Relaxed surfaces of PtNi2Si4 (C2/m)

Miller indices refer to the conventional cell with roughly a = 11.2 Å, b = 3.7 Å, c = 4.8 Å, beta = 105.0°. A slab's termination, or an adsorbate's site, needn't be the most stable one. Unless it was free, the lattice is the bulk crystal's, which may come from another functional.

A (11-1) slab (8 Ni, 4 Pt and 16 Si atoms), relaxed in r2SCAN:
28
Lattice="5.87 0 0 2.2426 5.5712 0 0 0 24.9739" pbc="T T F"
Si 3.303 2.258 7.288
Ni 4.971 3.535 7.918
Si 3.304 5.025 8.002
Pt 1.132 1.884 8.251
Ni 3.139 0.312 8.496
Si 7.041 4.329 8.612
Si 4.833 1.657 9.195
Si 4.51 4.17 10.072
Si 2.155 1.533 10.419
Ni 6.176 5.568 10.771
Pt 2.297 3.955 10.987
Ni 4.301 2.304 11.373
Si 6.133 0.783 11.707
Si 6.045 3.678 12.072
Si 3.387 0.646 12.901
Si 3.299 3.541 13.267
Ni 5.131 2.02 13.601
Pt 1.265 0.369 13.987
Ni 5.499 4.327 14.203
Si 1.407 2.791 14.554
Si 4.922 0.154 14.901
Si 4.599 2.667 15.779
Si 4.633 5.567 16.361
Ni 6.293 4.012 16.478
Pt 2.43 2.44 16.723
Si 2.501 4.871 16.972
Ni 4.461 0.789 17.056
Si 6.129 2.066 17.685

A (31-2) slab (12 Ni, 6 Pt and 24 Si atoms), relaxed in r2SCAN:
42
Lattice="6.6481 0 0 2.1779 7.548 0 0 0 24.0028" pbc="T T F"
Si 5.273 4.114 7.043
Ni 1.738 0.701 7.355
Ni 6.677 2.454 7.377
Si 2.143 3.007 7.412
Pt 4.212 1.792 7.49
Si 4.157 6.079 7.453
Si 6.139 0.264 7.577
Si 3.278 0.119 8.924
Pt 3.193 4.532 9.088
Si 7.86 6.066 9.118
Ni 5.637 5.357 9.183
Si 5.212 2.987 9.343
Ni 7.406 3.698 9.328
Si 1.011 1.443 9.385
Si 2.292 3.153 10.903
Ni 2.464 0.826 11.045
Si 4.093 5.931 11.005
Pt 2.171 7.514 10.992
Ni 6.367 6.714 11.052
Si 4.716 1.573 11.178
Si 6.576 4.433 11.297
Si 7.873 6.12 12.705
Si 0.908 1.431 12.824
Ni 3.159 2.178 12.958
Pt 5.63 3.038 13.011
Ni 1.434 3.838 12.951
Si 3.708 4.622 12.998
Si 5.509 7.399 13.1
Si 4.612 1.561 14.618
Si 0.411 0.017 14.66
Ni 7.043 6.854 14.675
Ni 2.164 5.196 14.819
Si 6.589 4.487 14.885
Pt 4.608 6.02 14.915
Si 2.345 2.885 15.079
Si 6.132 2.74 16.426
Pt 1.411 1.212 16.513
Si 3.644 4.473 16.549
Ni 5.594 0.55 16.626
Ni 3.885 2.303 16.647
Si 5.658 7.545 16.591
Si 2.528 6.439 16.96

A (101) slab (12 Ni, 6 Pt and 24 Si atoms), relaxed in r2SCAN:
42
Lattice="3.6918 0 0 0 13.1163 0 0 0 24.5214" pbc="T T F"
Si 0 7.953 7.244
Ni 1.846 12.057 7.191
Si 0 5.292 7.263
Si 0 0.372 7.368
Pt 0 2.859 7.462
Ni 1.846 6.62 7.625
Si 0 10.427 7.633
Si 1.846 2.892 8.982
Ni 0 6.763 9.231
Si 1.846 13.023 9.207
Pt 1.846 10.577 9.291
Si 1.846 8.184 9.359
Ni 0 1.236 9.52
Si 1.846 5.223 9.593
Ni 1.846 1.62 11.021
Si 0 10.751 11.012
Si 0 7.769 11.281
Si 0 2.951 11.354
Pt 0 5.345 11.355
Ni 1.846 9.157 11.491
Si 0 13.1 11.523
Si 1.846 5.514 12.999
Ni 0 9.456 13.03
Pt 1.846 0.152 13.166
Si 1.846 2.546 13.168
Si 1.846 10.845 13.241
Ni 0 3.877 13.5
Si 1.846 7.863 13.509
Si 0 0.274 14.929
Ni 1.846 4.261 15.001
Pt 0 8.036 15.23
Si 0 10.429 15.163
Si 0 5.59 15.315
Ni 1.846 11.851 15.291
Si 0 2.605 15.54
Si 1.846 8.186 16.888
Ni 0 11.993 16.897
Pt 1.846 2.638 17.059
Si 1.846 5.125 17.153
Si 1.846 0.205 17.258
Ni 0 6.556 17.331
Si 1.846 10.66 17.278

A (100) slab (6 Ni, 3 Pt and 12 Si atoms), relaxed in r2SCAN with the first 7 atoms held:
21
Lattice="3.6918 0 0 0 4.737 0 0 0 29.2413" pbc="T T F"
Si 1.846 2.079 12.519
Ni 1.846 4.365 12.916
Ni 0 1.088 13.49
Si 0 3.373 13.887
Si 1.846 0.571 15.092
Pt 0 2.056 15.907
Si 1.846 3.541 16.723
Si 0 3.247 7.268
Ni 0 0.829 7.549
Ni 1.846 2.273 8.198
Si 1.846 4.612 8.338
Si 0 1.861 9.735
Pt 1.846 3.366 10.495
Si 0 0.103 11.327
Si 0 0.747 17.928
Ni 0 3.068 18.305
Ni 1.846 4.504 18.956
Si 1.846 2.069 19.28
Si 0 4.092 20.452
Pt 1.846 0.917 21.349
Si 0 2.204 21.846

A (510) slab (12 Ni, 6 Pt and 24 Si atoms), relaxed in r2SCAN:
42
Lattice="4.737 0 0 -1.3404 10.6975 0 0 0 24.0121" pbc="T T F"
Si -0.219 3.2 7.233
Si 1.944 5.592 7.234
Ni 0.864 7.604 7.259
Ni -0.488 5.49 7.43
Si 3.345 7.64 7.402
Pt 3.32 1.036 7.468
Si 0.536 9.875 7.65
Ni 1.08 4.271 8.905
Si -1.244 10.659 9.035
Si 2.056 2.174 9.056
Pt 2.046 8.631 9.243
Si 3.372 4.444 9.261
Si 0.525 6.616 9.398
Ni 4.369 2.399 9.483
Si 3.543 7.468 10.821
Ni 1.078 1.099 10.884
Si 0.72 9.693 10.943
Pt 2.042 5.444 11.03
Si 3.359 1.288 11.225
Si 0.574 3.485 11.326
Ni 3.018 9.902 11.315
Si 3.538 4.268 12.686
Ni -0.246 8.548 12.697
Si 0.753 6.465 12.787
Pt 2.07 2.309 12.982
Ni 3.035 6.655 13.128
Si 2.051 8.758 13.069
Si 0.569 0.285 13.191
Ni -0.256 5.354 14.529
Si 3.587 1.137 14.614
Si 0.74 3.309 14.751
Pt 0.726 9.82 14.769
Si 2.056 5.58 14.956
Si -0.721 7.791 14.977
Ni 3.032 3.482 15.107
Si 2.236 8.576 16.362
Pt 0.792 6.718 16.544
Si 0.767 0.113 16.61
Ni -0.137 2.263 16.582
Ni 3.248 0.15 16.753
Si 2.169 2.161 16.778
Si -0.406 4.553 16.779

A (201) slab (16 Ni, 8 Pt and 32 Si atoms), relaxed in r2SCAN:
56
Lattice="7.3836 0 0 1.8459 8.1356 0 0 0 26.8606" pbc="T T F"
Si 1.847 3.409 6.977
Si 1.827 5.619 7.768
Si 1.876 1.26 7.966
Si 5.53 1.298 8.052
Ni 3.705 2.594 8.088
Ni 7.392 2.573 8.097
Pt 3.557 7.116 8.68
Pt 7.513 7.134 8.687
Si 3.795 4.761 9.267
Si 7.299 4.768 9.284
Ni 1.853 3.512 9.409
Ni 5.553 3.324 9.458
Si 5.54 7.62 10.118
Si 3.706 1.898 10.274
Si 7.373 1.93 10.305
Si 1.842 7.665 10.331
Ni 3.709 6.21 11.138
Si 5.537 4.812 11.238
Si 1.843 4.854 11.223
Ni 7.362 6.214 11.16
Pt 1.858 2.489 11.82
Pt 5.521 2.487 11.907
Si 1.849 0.162 12.49
Si 5.534 0.15 12.478
Ni 5.527 6.925 12.531
Ni 1.855 6.876 12.569
Si 7.388 5.442 13.379
Si 3.689 5.457 13.391
Si 7.386 3.042 13.469
Si 3.687 3.057 13.481
Ni 1.837 1.623 14.292
Ni 5.549 1.573 14.329
Si 3.695 0.213 14.383
Si 7.38 0.201 14.371
Pt 1.834 6.01 15.041
Pt 5.554 6.012 14.953
Si 1.849 3.644 15.638
Si 5.538 3.687 15.623
Ni 3.713 2.285 15.701
Ni 7.366 2.289 15.722
Si 1.85 0.833 16.53
Si 3.702 6.568 16.555
Si 7.37 6.601 16.587
Si 5.536 0.879 16.743
Ni 5.522 5.175 17.402
Ni 1.838 4.987 17.451
Si 3.777 3.73 17.576
Si 7.28 3.738 17.593
Pt 3.562 1.364 18.173
Pt 7.519 1.383 18.18
Ni 3.684 5.926 18.764
Ni 7.371 5.905 18.773
Si 5.545 7.2 18.808
Si 1.816 7.238 18.895
Si 1.865 2.88 19.093
Si 1.845 5.09 19.883

A (310) slab (16 Ni, 8 Pt and 32 Si atoms), relaxed in r2SCAN:
56
Lattice="4.737 0 0 2.0561 15.4815 0 0 0 24.5381" pbc="T T F"
Pt 6.559 15.169 7.359
Si 5.128 13.49 7.999
Ni 2.365 3.441 8.06
Ni 5.583 11.262 8.079
Si 4.714 3.514 8.155
Si 3.318 11.364 8.248
Si 1.472 5.498 8.318
Si 3.355 1.382 8.435
Si 1.902 9.295 8.539
Ni 0.971 1.612 8.801
Ni 4.199 9.313 8.768
Si 4.765 7.155 9.05
Si 3.431 14.737 9.059
Pt 3.49 5.126 9.628
Pt 2.016 12.768 9.761
Si 1.937 3.17 10.381
Si 5.233 10.894 10.41
Ni 2.424 0.776 10.538
Ni 5.754 8.57 10.582
Si 4.704 1.037 10.76
Si 3.313 8.785 10.806
Si 2.06 6.537 11.056
Si 5.459 14.252 11.126
Ni 3.018 14.533 11.427
Si 4.918 4.327 11.529
Ni 4.323 6.809 11.483
Si 3.524 12.064 11.584
Pt 3.428 2.465 12.233
Pt 2.024 10.193 12.305
Si 1.929 0.594 12.954
Si 5.272 8.331 13.009
Ni 1.13 5.849 13.056
Ni 4.491 13.606 13.112
Si 2.05 13.887 13.412
Si 3.393 6.121 13.482
Si 2.14 3.873 13.732
Si 5.486 11.621 13.778
Ni 4.436 4.088 13.956
Ni 3.029 11.882 14
Si 4.957 1.764 14.128
Si 3.516 9.488 14.157
Pt 5.493 15.372 14.778
Pt 1.963 7.532 14.91
Si 5.424 5.503 15.488
Si 4.078 13.403 15.479
Ni 4.482 11.046 15.737
Ni 1.253 3.345 15.77
Si 3.551 3.363 15.999
Si 2.097 11.276 16.103
Si 3.98 7.16 16.22
Si 2.134 1.294 16.29
Si 5.475 9.144 16.383
Ni 4.607 1.396 16.459
Ni 3.088 9.217 16.478
Si 2.381 14.649 16.539
Pt 5.686 12.97 17.179
